Relaxed point defects in In4TiS4Se4 (R3m)

Each is one defect in a periodic cell, named by the atoms that it adds and removes. Nearby atoms may have rearranged, and its site needn't be the most stable one. Unless it was free, the lattice is the bulk crystal's, which may come from another functional.

One interstitial Ag atom (AgIn16S16Se16Ti4, net moment 0.8 μB), relaxed in r2SCAN+rVV10 with the lattice free:
53
Lattice="7.6607 4.4227 -6.1773 7.653 -4.419 6.1706 0.0006 -8.8391 -6.1722" pbc="T T T"
In 7.651 -4.425 -10.005
Ti 11.493 -6.811 -8.999
Ti 3.814 -6.638 -8.976
Ti 7.505 0.096 -8.998
Se 11.48 -4.634 -7.714
Se 9.385 -1.004 -7.714
S 7.701 -4.395 -7.469
In 5.712 -5.543 -6.272
In 11.481 -8.763 -6.141
In 9.609 -5.653 -6.074
In 13.371 -5.653 -6.094
In 7.567 -2.116 -6.074
In 5.81 1.061 -6.142
In 9.448 1.142 -6.093
Se 3.828 -6.632 -4.77
S 9.415 -3.407 -4.554
Se 11.499 -6.672 -4.514
S 7.616 -6.424 -4.546
S 1.742 -3.466 -4.525
S 5.903 -3.456 -4.545
Se 7.629 0.03 -4.514
In 7.668 -8.857 -3.832
In 3.821 -2.193 -3.833
In 11.499 -2.202 -3.794
Ti 7.79 -4.344 -2.883
Ag 3.841 -6.625 -2.233
Se 11.477 -8.833 -1.691
Se 5.745 1.096 -1.689
Se 9.623 -5.537 -1.63
Se 13.357 -5.511 -1.636
Se 7.675 -2.159 -1.63
Se 9.563 1.062 -1.634
Se 5.924 -5.421 -1.498
S 7.609 -8.829 -1.3
S 3.815 -2.257 -1.3
S 11.492 -2.206 -1.277
In 9.594 -9.954 -0.089
In 3.833 0.025 -0.087
In 9.479 -3.369 -0.018
In 7.779 -6.512 0.086
In 5.908 -3.267 0.084
S 7.691 -10.834 1.639
S 5.928 -7.838 1.618
S 3.834 -4.209 1.619
S 11.477 -4.194 1.618
S 2.12 -1.184 1.64
S 5.526 -1.184 1.648
S 9.762 -1.225 1.619
S 13.208 -1.216 1.628
Se 7.713 -4.388 1.683
Se 7.612 -6.596 4.537
Se 5.75 -3.372 4.539
Se 9.559 -3.321 4.49
